Relaxed structures: Pnma Pd3B(110) on Fm-3m TaN(100)

2 cells of Pd3B(110) on 9 of TaN(100), with [001] along [011]; the film is strained by −0.7% and −4.1% in the plane and +3.2% along its normal. The learned potential PET-MAD placed the film on the substrate, for up to three pairs of terminations. DFT then relaxed up to 6 Å on each side of the interface, with the rest of the substrate held and the rest of the film rigid, and the same atoms of each slab alone.

The interface (24 B, 54 N, 72 Pd and 54 Ta atoms), relaxed in r2SCAN+rVV10:
204
Lattice="9.3095 0 0 0 9.3095 0 0 0 40.32" pbc="T T F"
N 2.826 3.003 7.173
N 5.929 3.003 7.173
N 9.032 3.003 7.173
N 2.826 6.106 7.173
N 5.929 6.106 7.173
N 9.032 6.106 7.173
N 2.826 9.209 7.173
N 5.929 9.209 7.173
N 9.032 9.209 7.173
Ta 1.272 1.448 7.535
Ta 4.376 1.448 7.535
Ta 7.479 1.448 7.535
Ta 1.272 4.551 7.535
Ta 4.376 4.551 7.535
Ta 7.479 4.551 7.535
Ta 1.272 7.654 7.535
Ta 4.376 7.654 7.535
Ta 7.479 7.654 7.535
Ta 2.865 3.025 9.46
Ta 5.969 3.025 9.46
Ta 9.072 3.025 9.46
Ta 2.865 6.128 9.46
Ta 5.969 6.128 9.46
Ta 9.072 6.128 9.46
Ta 2.865 9.231 9.46
Ta 5.969 9.231 9.46
Ta 9.072 9.231 9.46
N 1.314 1.476 9.711
N 4.418 1.476 9.711
N 7.521 1.476 9.711
N 1.314 4.58 9.711
N 4.418 4.58 9.711
N 7.521 4.58 9.711
N 1.314 7.683 9.711
N 4.418 7.683 9.711
N 7.521 7.683 9.711
N 2.802 3.011 11.715
N 5.905 3.011 11.715
N 9.009 3.011 11.715
N 2.802 6.114 11.715
N 5.905 6.114 11.715
N 9.009 6.114 11.715
N 2.802 9.217 11.715
N 5.905 9.217 11.715
N 9.009 9.217 11.715
Ta 1.259 1.462 11.926
Ta 4.362 1.462 11.926
Ta 7.465 1.462 11.926
Ta 1.259 4.565 11.926
Ta 4.362 4.565 11.926
Ta 7.465 4.565 11.926
Ta 1.259 7.668 11.926
Ta 4.362 7.668 11.926
Ta 7.465 7.668 11.926
Ta 9.247 3.111 13.931
Ta 9.129 6.142 13.914
Ta 2.839 6.365 13.929
N 1.261 1.297 13.992
N 4.467 1.474 14.024
N 7.508 1.762 13.995
Ta 5.902 3.217 13.95
N 4.155 4.637 14.026
Ta 5.937 5.942 13.985
N 7.456 7.506 14.034
Ta 2.906 9.136 13.982
Ta 6.131 9.278 13.955
Ta 8.857 9.273 14.001
Ta 2.759 2.988 14.106
N 4.641 7.707 14.053
N 1.148 7.844 14.098
N 7.656 4.566 14.164
N 1.427 4.73 14.162
Ta 7.511 1.391 16.085
Ta 1.363 1.627 16.11
N 2.938 6.07 16.123
N 9.054 6.199 16.123
Ta 4.372 1.57 16.177
N 6.014 2.984 16.217
Ta 4.514 4.572 16.163
N 5.964 6.236 16.212
Ta 1.389 7.672 16.244
Ta 4.303 7.754 16.176
Ta 7.563 7.792 16.151
N 5.923 9.262 16.194
N 9.182 9.303 16.223
N 2.83 0.025 16.298
N 9.072 3.074 16.268
N 2.856 3.182 16.359
Ta 7.485 4.594 16.39
Ta 1.299 4.709 16.373
N 7.512 1.465 18.21
N 7.572 7.815 18.25
N 4.547 1.407 18.279
N 1.37 1.56 18.277
N 4.348 4.613 18.252
Ta 2.803 6.322 18.32
N 1.188 7.796 18.324
N 4.524 7.76 18.286
N 1.022 5.006 18.393
Ta 5.999 6.156 18.425
Ta 9.118 0.122 18.488
Ta 6.096 3.132 18.528
Ta 8.872 3.256 18.541
N 7.719 4.995 18.47
Ta 3.03 2.815 18.627
Ta 2.899 9.144 18.762
Ta 6.025 9.241 18.882
Ta 9.055 6.492 19.238
Pd 1.543 4.532 20.356
B 7.327 3.085 20.624
Pd 6.029 4.828 20.689
B 2.856 3.095 20.942
Pd 2.339 7.33 20.942
Pd 6.799 7.396 20.936
Pd 2.307 1.034 21.034
Pd 9.237 8.86 21.025
Pd 6.958 0.941 21.099
Pd 4.758 2.489 21.096
Pd 4.542 8.906 21.095
Pd 9.246 2.454 21.208
B 0.36 6.833 21.551
B 4.869 6.878 21.62
Pd 8.493 5.086 21.669
Pd 3.718 5.107 21.835
Pd 2.111 3.112 22.843
Pd 6.832 3.136 22.765
B 0.992 1.321 22.887
B 5.688 1.357 22.873
Pd 1.363 5.756 23.235
Pd 6.039 5.77 23.288
Pd 8.434 7.293 23.339
Pd 3.79 7.325 23.424
Pd 1.47 8.659 23.351
Pd 6.11 8.664 23.409
Pd 3.732 0.922 23.518
Pd 8.376 0.879 23.547
B 7.964 5.308 23.934
B 3.278 5.305 23.966
Pd 4.482 3.537 24.071
Pd 9.106 3.533 24.074
Pd 1.462 1.518 25.029
Pd 6.119 1.545 25.015
B 2.637 9.084 25.157
B 7.278 9.095 25.184
Pd 2.226 4.17 25.555
Pd 6.885 4.175 25.557
Pd 4.499 5.729 25.699
Pd 9.159 5.733 25.68
Pd 2.167 7.069 25.674
Pd 6.831 7.067 25.675
Pd 4.551 8.608 25.836
Pd 9.206 8.608 25.836
B 0.29 3.717 26.202
B 4.945 3.717 26.202
Pd 3.803 1.935 26.348
Pd 8.458 1.935 26.348
Pd 2.134 9.265 27.306
Pd 6.788 9.265 27.306
B 0.993 7.481 27.454
B 5.648 7.481 27.454
Pd 1.386 2.592 27.819
Pd 6.04 2.592 27.819
Pd 3.779 4.134 27.978
Pd 8.434 4.134 27.978
Pd 1.453 5.476 27.973
Pd 6.108 5.476 27.973
Pd 3.712 7.023 28.104
Pd 8.366 7.023 28.104
B 3.319 2.133 28.481
B 7.974 2.133 28.481
Pd 4.455 0.368 28.635
Pd 9.11 0.368 28.635
Pd 1.467 7.684 29.57
Pd 6.121 7.684 29.57
B 2.588 5.926 29.783
B 7.243 5.926 29.783
Pd 2.192 1.014 30.111
Pd 6.846 1.014 30.111
Pd 2.143 3.919 30.243
Pd 6.798 3.919 30.243
Pd 4.464 2.566 30.259
Pd 9.118 2.566 30.259
Pd 4.531 5.471 30.388
Pd 9.186 5.471 30.388
B 0.27 0.589 30.815
B 4.925 0.589 30.815
Pd 3.794 8.088 30.837
Pd 8.449 8.088 30.837
Pd 2.082 6.082 31.949
Pd 6.736 6.082 31.949
B 0.953 4.321 32.017
B 5.607 4.321 32.017
Pd 1.376 8.744 32.438
Pd 6.031 8.744 32.438
Pd 1.424 2.395 32.507
Pd 6.078 2.395 32.507
Pd 3.752 0.973 32.556
Pd 8.407 0.973 32.556
Pd 3.732 3.964 32.651
Pd 8.387 3.964 32.651
B 3.335 8.263 32.834
B 7.99 8.263 32.834
Pd 4.393 6.643 33.203
Pd 9.048 6.643 33.203

The strained slab of Pnma Pd3B(110) alone (24 B and 72 Pd atoms), relaxed in r2SCAN+rVV10:
96
Lattice="9.3095 0 0 0 9.3095 0 0 0 25.92" pbc="T T F"
Pd 1.573 4.577 6.593
Pd 6.226 4.577 6.593
B 2.602 2.931 6.898
B 7.264 2.937 6.9
Pd 2.215 7.263 7.14
Pd 6.872 7.262 7.138
Pd 2.206 0.918 7.215
Pd 6.86 0.923 7.212
Pd 4.566 2.469 7.347
Pd 9.225 2.467 7.346
Pd 4.536 8.818 7.289
Pd 9.189 8.819 7.29
B 0.334 6.88 7.747
Pd 8.532 5.124 7.849
B 4.993 6.881 7.751
Pd 3.877 5.128 7.85
Pd 2.168 3.111 8.91
Pd 6.822 3.111 8.91
B 1.045 1.308 8.973
B 5.7 1.308 8.971
Pd 1.443 5.731 9.385
Pd 6.098 5.731 9.386
Pd 3.826 7.288 9.528
Pd 8.481 7.287 9.526
Pd 1.501 8.637 9.532
Pd 6.156 8.637 9.531
Pd 3.768 0.895 9.669
Pd 8.422 0.895 9.668
B 3.366 5.295 10.05
B 8.023 5.294 10.048
Pd 4.501 3.526 10.202
Pd 9.156 3.526 10.203
Pd 1.501 1.525 11.146
Pd 6.155 1.525 11.146
B 2.653 9.075 11.298
B 7.308 9.076 11.298
Pd 2.265 4.157 11.671
Pd 6.92 4.156 11.671
Pd 4.535 5.73 11.81
Pd 9.189 5.73 11.81
Pd 2.199 7.061 11.816
Pd 6.854 7.062 11.816
Pd 4.581 8.611 11.965
Pd 9.235 8.611 11.965
B 0.32 3.72 12.332
B 4.975 3.72 12.332
Pd 3.833 1.938 12.477
Pd 8.487 1.938 12.477
Pd 2.163 9.268 13.436
Pd 6.818 9.268 13.436
B 1.023 7.483 13.583
B 5.678 7.483 13.583
Pd 1.416 2.595 13.949
Pd 6.07 2.595 13.949
Pd 3.809 4.137 14.107
Pd 8.464 4.137 14.107
Pd 1.483 5.479 14.102
Pd 6.137 5.479 14.102
Pd 3.741 7.026 14.233
Pd 8.396 7.026 14.233
B 3.349 2.136 14.611
B 8.004 2.136 14.611
Pd 4.485 0.371 14.764
Pd 9.14 0.371 14.764
Pd 1.496 7.687 15.699
Pd 6.151 7.687 15.699
B 2.618 5.928 15.912
B 7.273 5.928 15.912
Pd 2.221 1.017 16.24
Pd 6.876 1.017 16.24
Pd 4.494 2.569 16.389
Pd 9.148 2.569 16.389
Pd 2.173 3.921 16.372
Pd 6.828 3.921 16.372
Pd 4.561 5.474 16.517
Pd 9.216 5.474 16.517
B 0.3 0.591 16.945
B 4.954 0.591 16.945
Pd 3.824 8.091 16.966
Pd 8.479 8.091 16.966
B 0.983 4.324 18.146
B 5.637 4.324 18.146
Pd 2.111 6.085 18.079
Pd 6.766 6.085 18.079
Pd 1.453 2.397 18.636
Pd 6.108 2.397 18.636
Pd 1.406 8.747 18.567
Pd 6.061 8.747 18.567
Pd 3.782 0.975 18.685
Pd 8.436 0.975 18.685
Pd 3.762 3.967 18.781
Pd 8.417 3.967 18.781
B 3.365 8.266 18.964
B 8.02 8.266 18.964
Pd 4.423 6.646 19.332
Pd 9.078 6.646 19.332

The interface (24 B, 54 N, 72 Pd and 54 Ta atoms), relaxed in r2SCAN+rVV10:
204
Lattice="9.3095 0 0 0 9.3095 0 0 0 40.32" pbc="T T F"
N 2.826 3.003 6.836
N 5.929 3.003 6.836
N 9.032 3.003 6.836
N 2.826 6.106 6.836
N 5.929 6.106 6.836
N 9.032 6.106 6.836
N 2.826 9.209 6.836
N 5.929 9.209 6.836
N 9.032 9.209 6.836
Ta 1.272 1.448 7.197
Ta 4.376 1.448 7.197
Ta 7.479 1.448 7.197
Ta 1.272 4.551 7.197
Ta 4.376 4.551 7.197
Ta 7.479 4.551 7.197
Ta 1.272 7.654 7.197
Ta 4.376 7.654 7.197
Ta 7.479 7.654 7.197
Ta 2.865 3.025 9.123
Ta 5.969 3.025 9.123
Ta 9.072 3.025 9.123
Ta 2.865 6.128 9.123
Ta 5.969 6.128 9.123
Ta 9.072 6.128 9.123
Ta 2.865 9.231 9.123
Ta 5.969 9.231 9.123
Ta 9.072 9.231 9.123
N 1.314 1.476 9.374
N 4.418 1.476 9.374
N 7.521 1.476 9.374
N 1.314 4.58 9.374
N 4.418 4.58 9.374
N 7.521 4.58 9.374
N 1.314 7.683 9.374
N 4.418 7.683 9.374
N 7.521 7.683 9.374
N 2.802 3.011 11.377
N 5.905 3.011 11.377
N 9.009 3.011 11.377
N 2.802 6.114 11.377
N 5.905 6.114 11.377
N 9.009 6.114 11.377
N 2.802 9.217 11.377
N 5.905 9.217 11.377
N 9.009 9.217 11.377
Ta 1.259 1.462 11.589
Ta 4.362 1.462 11.589
Ta 7.465 1.462 11.589
Ta 1.259 4.565 11.589
Ta 4.362 4.565 11.589
Ta 7.465 4.565 11.589
Ta 1.259 7.668 11.589
Ta 4.362 7.668 11.589
Ta 7.465 7.668 11.589
Ta 2.863 0.043 13.55
Ta 5.925 0.161 13.619
Ta 2.624 3.034 13.604
Ta 9.177 3.085 13.625
Ta 9.017 6.323 13.628
N 7.241 7.713 13.643
N 7.735 1.444 13.691
Ta 6.028 2.914 13.657
N 4.373 4.336 13.657
N 7.528 4.647 13.692
N 1.277 4.833 13.704
Ta 3.026 6.132 13.714
Ta 5.802 6.067 13.659
N 1.498 7.653 13.684
N 4.463 7.858 13.696
Ta 9.063 9.074 13.686
N 1.189 1.365 13.846
N 4.282 1.631 13.808
Ta 7.533 7.745 15.742
Ta 7.436 1.544 15.834
N 2.92 3.08 15.839
Ta 1.281 4.477 15.828
Ta 7.461 4.546 15.831
Ta 4.366 4.736 15.753
Ta 4.353 7.644 15.839
Ta 1.203 7.738 15.807
N 2.815 9.225 15.811
N 9.028 3.017 15.851
N 5.832 3.095 15.879
N 9.035 6.116 15.856
N 5.916 9.244 15.91
N 9.028 0.004 15.968
Ta 4.35 1.472 15.994
N 2.733 6.167 15.997
N 5.992 6.182 15.962
Ta 1.322 1.528 16.087
N 1.178 4.599 17.911
N 4.362 4.583 17.867
N 7.573 4.581 17.917
N 4.37 7.639 17.921
N 7.477 7.711 17.858
N 1.217 7.753 17.928
N 7.493 1.578 17.974
Ta 5.919 2.99 18.032
Ta 2.739 2.942 18.055
Ta 9.023 6.252 18.122
N 4.459 1.465 18.175
N 1.048 1.592 18.228
Ta 2.833 9.305 18.19
Ta 2.87 6.046 18.359
Ta 5.892 6.081 18.373
Ta 5.954 9.185 18.43
Ta 8.915 0.063 18.454
Ta 9.036 3.225 18.815
B 7.203 0.005 20.289
B 2.484 0.007 20.431
Pd 6.545 4.144 20.436
Pd 2.136 4.231 20.464
Pd 9.016 5.725 20.609
Pd 4.382 5.8 20.642
Pd 2.103 7.203 20.589
Pd 6.739 7.16 20.619
Pd 4.493 8.718 20.724
Pd 9.13 8.64 20.9
B 4.581 3.756 21.038
Pd 3.509 1.925 21.129
Pd 8.202 1.899 21.066
B 0.138 3.673 21.061
Pd 6.623 0.026 22.294
B 5.439 7.517 22.373
Pd 1.973 9.306 22.371
B 0.857 7.449 22.475
Pd 1.144 2.589 22.698
Pd 5.782 2.589 22.667
Pd 8.195 4.084 22.814
Pd 3.564 4.13 22.882
Pd 1.232 5.456 22.922
Pd 5.907 5.496 22.913
Pd 8.175 7.023 23.07
Pd 3.493 7.05 23.05
B 3.095 2.111 23.338
B 7.679 2.123 23.425
Pd 4.288 0.392 23.562
Pd 8.91 0.393 23.573
Pd 5.905 7.7 24.507
Pd 1.242 7.677 24.559
B 2.427 5.918 24.691
B 7.051 5.927 24.687
Pd 2.009 1.028 25.037
Pd 6.67 1.023 25.054
Pd 4.282 2.568 25.162
Pd 8.941 2.576 25.165
Pd 1.961 3.897 25.187
Pd 6.609 3.893 25.162
Pd 4.351 5.446 25.325
Pd 8.986 5.43 25.329
B 0.07 0.556 25.697
B 4.724 0.556 25.697
Pd 3.582 8.084 25.843
Pd 8.237 8.084 25.843
Pd 1.913 6.104 26.801
Pd 6.568 6.104 26.801
B 0.773 4.32 26.948
B 5.427 4.32 26.948
Pd 1.165 8.741 27.314
Pd 5.82 8.741 27.314
Pd 3.559 0.974 27.472
Pd 8.213 0.974 27.472
Pd 1.232 2.315 27.467
Pd 5.887 2.315 27.467
Pd 3.494 3.858 27.62
Pd 8.149 3.858 27.62
B 3.095 8.277 27.971
B 7.75 8.277 27.971
Pd 4.233 6.526 28.133
Pd 8.887 6.526 28.133
Pd 1.254 4.539 29.047
Pd 5.909 4.539 29.047
B 2.364 2.761 29.269
B 7.018 2.761 29.269
Pd 1.959 7.157 29.606
Pd 6.614 7.157 29.606
Pd 4.221 8.72 29.749
Pd 8.875 8.72 29.749
Pd 1.903 0.758 29.765
Pd 6.557 0.758 29.765
Pd 4.296 2.296 29.895
Pd 8.951 2.296 29.895
Pd 3.596 4.956 30.328
Pd 8.251 4.956 30.328
B 0.06 6.782 30.397
B 4.715 6.782 30.397
Pd 1.853 3.019 31.36
Pd 6.508 3.019 31.36
B 0.724 1.157 31.555
B 5.379 1.157 31.555
Pd 1.099 5.565 31.983
Pd 5.754 5.565 31.983
Pd 1.141 8.454 31.988
Pd 5.796 8.454 31.988
Pd 3.462 7.079 32.093
Pd 8.117 7.079 32.093
Pd 3.461 0.723 32.164
Pd 8.116 0.723 32.164
B 3.057 5.037 32.315
B 7.712 5.037 32.315
Pd 4.115 3.427 32.732
Pd 8.77 3.427 32.732
Pd 1.209 1.46 33.515
Pd 5.864 1.46 33.515

The strained slab of Pnma Pd3B(110) alone (24 B and 72 Pd atoms), relaxed in r2SCAN+rVV10:
96
Lattice="9.3095 0 0 0 9.3095 0 0 0 26.88" pbc="T T F"
B 2.397 8.866 6.9
Pd 2.034 4.076 7.037
Pd 6.723 4.06 7.021
B 7.451 9.158 7.005
Pd 9.002 5.631 7.124
Pd 4.459 5.654 7.1
Pd 2.102 6.901 7.126
Pd 6.771 7.207 7.054
Pd 0.054 8.588 7.138
Pd 4.39 8.622 7.222
B 0.151 3.707 7.622
Pd 8.3 1.85 7.657
Pd 3.696 1.955 7.68
B 4.845 3.742 7.669
Pd 2.029 0.019 8.787
Pd 6.588 0.023 8.765
B 0.877 7.462 8.847
B 5.507 7.456 8.774
Pd 1.198 2.564 9.222
Pd 5.851 2.585 9.256
Pd 8.262 4.085 9.344
Pd 3.609 4.144 9.367
Pd 1.273 5.463 9.407
Pd 5.972 5.485 9.362
Pd 3.587 7.035 9.538
Pd 8.238 7.051 9.495
B 3.166 2.122 9.811
B 7.802 2.084 9.821
Pd 8.963 0.342 10.038
Pd 4.299 0.362 10.08
Pd 1.314 7.682 10.981
Pd 5.971 7.679 10.97
B 2.46 5.902 11.148
B 7.11 5.913 11.137
Pd 2.052 1.014 11.521
Pd 6.718 1 11.508
Pd 8.976 2.559 11.639
Pd 4.322 2.571 11.653
Pd 1.994 3.89 11.67
Pd 6.651 3.898 11.664
Pd 9.032 5.449 11.8
Pd 4.392 5.451 11.802
B 0.118 0.554 12.173
B 4.772 0.554 12.173
Pd 3.63 8.082 12.319
Pd 8.285 8.082 12.319
Pd 1.961 6.103 13.277
Pd 6.616 6.103 13.277
B 0.821 4.318 13.425
B 5.475 4.318 13.425
Pd 1.213 8.739 13.79
Pd 5.868 8.739 13.79
Pd 3.607 0.972 13.949
Pd 8.261 0.972 13.949
Pd 1.28 2.314 13.943
Pd 5.935 2.314 13.943
Pd 3.542 3.856 14.096
Pd 8.197 3.856 14.096
B 3.143 8.275 14.447
B 7.798 8.275 14.447
Pd 4.281 6.525 14.609
Pd 8.935 6.525 14.609
Pd 1.302 4.537 15.524
Pd 5.957 4.537 15.524
B 2.412 2.759 15.745
B 7.066 2.759 15.745
Pd 2.007 7.155 16.082
Pd 6.662 7.155 16.082
Pd 1.951 0.756 16.242
Pd 6.605 0.756 16.242
Pd 4.269 8.719 16.225
Pd 8.923 8.719 16.225
Pd 4.344 2.294 16.371
Pd 8.999 2.294 16.371
Pd 3.644 4.954 16.805
Pd 8.299 4.954 16.805
B 0.108 6.78 16.874
B 4.763 6.78 16.874
Pd 1.901 3.017 17.836
Pd 6.556 3.017 17.836
B 0.772 1.155 18.031
B 5.427 1.155 18.031
Pd 1.147 5.563 18.459
Pd 5.802 5.563 18.459
Pd 1.189 8.453 18.465
Pd 5.844 8.453 18.465
Pd 3.509 0.721 18.641
Pd 8.164 0.721 18.641
Pd 3.51 7.078 18.569
Pd 8.165 7.078 18.569
B 3.105 5.036 18.791
B 7.76 5.036 18.791
Pd 4.163 3.425 19.208
Pd 8.818 3.425 19.208
Pd 1.257 1.458 19.991
Pd 5.912 1.458 19.991

The interface (24 B, 54 N, 72 Pd and 54 Ta atoms), relaxed in r2SCAN+rVV10:
204
Lattice="9.3095 0 0 0 9.3095 0 0 0 40.32" pbc="T T F"
N 2.826 3.003 7.219
N 5.929 3.003 7.219
N 9.032 3.003 7.219
N 2.826 6.106 7.219
N 5.929 6.106 7.219
N 9.032 6.106 7.219
N 2.826 9.209 7.219
N 5.929 9.209 7.219
N 9.032 9.209 7.219
Ta 1.272 1.448 7.58
Ta 4.376 1.448 7.58
Ta 7.479 1.448 7.58
Ta 1.272 4.551 7.58
Ta 4.376 4.551 7.58
Ta 7.479 4.551 7.58
Ta 1.272 7.654 7.58
Ta 4.376 7.654 7.58
Ta 7.479 7.654 7.58
Ta 2.865 3.025 9.506
Ta 5.969 3.025 9.506
Ta 9.072 3.025 9.506
Ta 2.865 6.128 9.506
Ta 5.969 6.128 9.506
Ta 9.072 6.128 9.506
Ta 2.865 9.231 9.506
Ta 5.969 9.231 9.506
Ta 9.072 9.231 9.506
N 1.314 1.476 9.757
N 4.418 1.476 9.757
N 7.521 1.476 9.757
N 1.314 4.58 9.757
N 4.418 4.58 9.757
N 7.521 4.58 9.757
N 1.314 7.683 9.757
N 4.418 7.683 9.757
N 7.521 7.683 9.757
N 2.802 3.011 11.76
N 5.905 3.011 11.76
N 9.009 3.011 11.76
N 2.802 6.114 11.76
N 5.905 6.114 11.76
N 9.009 6.114 11.76
N 2.802 9.217 11.76
N 5.905 9.217 11.76
N 9.009 9.217 11.76
Ta 1.259 1.462 11.972
Ta 4.362 1.462 11.972
Ta 7.465 1.462 11.972
Ta 1.259 4.565 11.972
Ta 4.362 4.565 11.972
Ta 7.465 4.565 11.972
Ta 1.259 7.668 11.972
Ta 4.362 7.668 11.972
Ta 7.465 7.668 11.972
Ta 6.098 2.95 13.961
Ta 2.936 3.178 13.96
Ta 2.903 5.933 13.996
Ta 9.032 6.215 13.961
Ta 5.983 6.337 14.019
Ta 5.939 9.085 14.02
Ta 9.237 9.226 13.982
Ta 2.705 9.298 14.034
N 7.56 1.26 14.123
N 4.411 1.448 14.122
N 1.297 1.724 14.07
Ta 8.899 3.041 14.142
N 1.159 4.561 14.123
N 4.676 4.604 14.122
N 7.438 4.738 14.078
N 1.434 7.528 14.133
N 4.197 7.692 14.071
N 7.639 7.777 14.295
N 5.922 3.086 16.15
Ta 1.301 1.317 16.19
N 2.796 2.928 16.162
Ta 7.544 4.448 16.203
N 2.884 6.221 16.167
Ta 4.448 7.683 16.211
N 2.937 9.246 16.22
Ta 7.548 1.532 16.271
Ta 4.421 1.589 16.314
N 9.236 3.056 16.347
Ta 1.496 4.6 16.298
Ta 4.321 4.577 16.304
N 5.981 6.068 16.269
N 9.094 6.108 16.28
Ta 1.304 7.775 16.285
N 8.979 9.227 16.264
N 5.958 9.299 16.277
Ta 7.494 7.689 16.503
N 1.376 1.438 18.293
N 7.546 4.606 18.314
N 1.549 4.952 18.302
N 7.465 1.304 18.445
N 4.405 1.396 18.372
Ta 6.148 2.891 18.363
Ta 2.997 3.186 18.369
N 4.229 4.972 18.358
N 1.469 7.779 18.405
N 4.285 7.771 18.363
Ta 8.922 2.85 18.473
Ta 8.953 6.208 18.507
Ta 6.048 6.27 18.511
Ta 9.114 9.234 18.513
Ta 6 9.065 18.606
N 7.602 7.725 18.86
Ta 2.867 0.112 19.108
Ta 2.871 6.371 19.181
Pd 5.047 4.309 20.224
Pd 0.785 4.383 20.175
Pd 2.485 2.507 20.887
Pd 6.976 2.532 20.957
Pd 7.762 8.235 21.114
B 8.315 1.001 21.194
Pd 0.906 0.261 21.349
Pd 5.38 0.275 21.284
B 3.376 0.738 21.268
Pd 7.73 5.174 21.343
Pd 0.693 6.748 21.419
Pd 5.468 6.722 21.373
Pd 3.108 7.965 21.477
Pd 2.996 5.201 21.582
Pd 9.296 2.777 22.222
B 5.854 4.708 22.157
B 1.048 4.772 22.219
Pd 4.644 2.767 22.35
B 6.403 8.282 22.863
Pd 7.488 0.774 23.124
B 1.727 8.412 23.242
Pd 2.904 0.84 23.26
Pd 2.151 3.512 23.725
Pd 6.845 3.511 23.725
Pd 4.564 5.092 23.832
Pd 6.878 6.437 23.76
Pd 2.21 6.458 23.846
Pd 9.179 5.078 23.855
Pd 4.565 7.988 23.923
Pd 9.123 7.983 23.863
B 8.774 3.033 24.339
B 4.091 3.064 24.385
Pd 0.543 1.243 24.487
Pd 5.242 1.254 24.543
Pd 6.912 8.581 25.446
Pd 2.238 8.6 25.457
B 8.042 6.848 25.564
B 3.393 6.852 25.605
Pd 2.988 1.931 25.982
Pd 7.646 1.917 25.954
Pd 0.6 3.488 26.114
Pd 5.254 3.488 26.114
Pd 2.927 4.829 26.109
Pd 7.582 4.829 26.109
Pd 0.665 6.373 26.265
Pd 5.32 6.373 26.265
B 1.06 1.482 26.631
B 5.714 1.482 26.631
Pd 4.572 9.01 26.776
Pd 9.227 9.01 26.776
Pd 2.903 7.03 27.735
Pd 7.558 7.03 27.735
B 1.762 5.245 27.882
B 6.417 5.245 27.882
Pd 2.158 0.365 28.239
Pd 6.813 0.365 28.239
Pd 4.554 1.919 28.387
Pd 9.209 1.919 28.387
Pd 2.236 3.25 28.399
Pd 6.891 3.25 28.399
Pd 4.487 4.787 28.536
Pd 9.142 4.787 28.536
B 4.09 9.223 28.899
B 8.745 9.223 28.899
Pd 0.56 7.445 29.07
Pd 5.215 7.445 29.07
Pd 2.232 5.469 29.986
Pd 6.887 5.469 29.986
B 3.373 3.749 30.305
B 8.028 3.749 30.305
Pd 2.943 8.103 30.519
Pd 7.598 8.103 30.519
Pd 0.579 0.344 30.665
Pd 5.234 0.344 30.665
Pd 2.931 1.718 30.676
Pd 7.585 1.718 30.676
Pd 0.685 3.243 30.814
Pd 5.34 3.243 30.814
B 1.013 7.674 31.24
B 5.668 7.674 31.24
Pd 4.553 5.801 31.254
Pd 9.208 5.801 31.254
B 1.694 2.067 32.379
B 6.349 2.067 32.379
Pd 2.87 3.917 32.405
Pd 7.524 3.917 32.405
Pd 2.11 0.153 32.93
Pd 6.765 0.153 32.93
Pd 1.962 6.51 32.879
Pd 6.617 6.51 32.879
Pd 4.393 8.028 32.941
Pd 9.047 8.028 32.941
Pd 4.457 1.731 33.019
Pd 9.112 1.731 33.019
B 3.873 6.036 33.088
B 8.528 6.036 33.088

The strained slab of Pnma Pd3B(110) alone (24 B and 72 Pd atoms), relaxed in r2SCAN+rVV10:
96
Lattice="9.3095 0 0 0 9.3095 0 0 0 26.88" pbc="T T F"
Pd 0.567 4.275 6.912
Pd 5.221 4.271 6.912
Pd 2.285 2.269 7.722
Pd 6.939 2.269 7.724
B 7.992 0.649 8.081
B 3.342 0.652 8.081
Pd 2.949 4.997 8.277
Pd 7.604 4.997 8.278
Pd 2.952 7.932 8.334
Pd 7.604 7.93 8.341
Pd 0.647 0.141 8.479
Pd 5.304 0.14 8.483
Pd 0.621 6.577 8.477
Pd 5.274 6.574 8.476
B 1.032 4.54 8.862
B 5.687 4.538 8.861
Pd 4.549 2.722 9.069
Pd 9.205 2.723 9.068
Pd 2.848 0.752 10.086
Pd 7.505 0.756 10.088
B 1.726 8.249 10.067
B 6.385 8.255 10.079
Pd 2.136 3.416 10.548
Pd 6.79 3.417 10.547
Pd 4.535 4.957 10.672
Pd 9.19 4.957 10.673
Pd 2.216 6.305 10.698
Pd 6.87 6.305 10.698
Pd 4.467 7.877 10.84
Pd 9.122 7.879 10.841
B 4.063 2.957 11.189
B 8.718 2.957 11.188
Pd 0.536 1.191 11.375
Pd 5.19 1.19 11.374
Pd 2.195 8.504 12.31
Pd 6.85 8.505 12.311
B 3.347 6.756 12.464
B 8.002 6.756 12.464
Pd 2.948 1.838 12.828
Pd 7.603 1.839 12.828
Pd 0.555 3.396 12.977
Pd 5.21 3.396 12.977
Pd 2.882 4.737 12.971
Pd 7.537 4.737 12.971
Pd 0.621 6.28 13.127
Pd 5.275 6.28 13.127
B 1.015 1.389 13.494
B 5.67 1.389 13.494
Pd 4.527 8.918 13.639
Pd 9.182 8.918 13.639
Pd 2.858 6.938 14.597
Pd 7.513 6.938 14.597
B 1.718 5.153 14.745
B 6.372 5.153 14.745
Pd 2.114 0.273 15.102
Pd 6.768 0.273 15.102
Pd 4.509 1.827 15.249
Pd 9.164 1.827 15.249
Pd 2.191 3.158 15.261
Pd 6.846 3.158 15.261
Pd 4.443 4.695 15.399
Pd 9.097 4.695 15.399
B 4.045 9.131 15.762
B 8.7 9.131 15.762
Pd 0.515 7.353 15.933
Pd 5.17 7.353 15.933
Pd 2.187 5.377 16.849
Pd 6.842 5.377 16.849
B 3.328 3.657 17.168
B 7.983 3.657 17.168
Pd 2.899 8.011 17.381
Pd 7.553 8.011 17.381
Pd 0.534 0.252 17.527
Pd 5.189 0.252 17.527
Pd 2.886 1.626 17.539
Pd 7.541 1.626 17.539
Pd 0.64 3.151 17.676
Pd 5.295 3.151 17.676
Pd 4.508 5.709 18.117
Pd 9.163 5.709 18.117
B 0.968 7.582 18.103
B 5.623 7.582 18.103
B 1.649 1.975 19.241
B 6.304 1.975 19.241
Pd 2.825 3.825 19.268
Pd 7.48 3.825 19.268
Pd 1.917 6.418 19.742
Pd 6.572 6.418 19.742
Pd 2.065 0.06 19.792
Pd 6.72 0.06 19.792
Pd 4.348 7.936 19.804
Pd 9.003 7.936 19.804
Pd 4.412 1.639 19.882
Pd 9.067 1.639 19.882
B 3.828 5.944 19.951
B 8.483 5.944 19.951
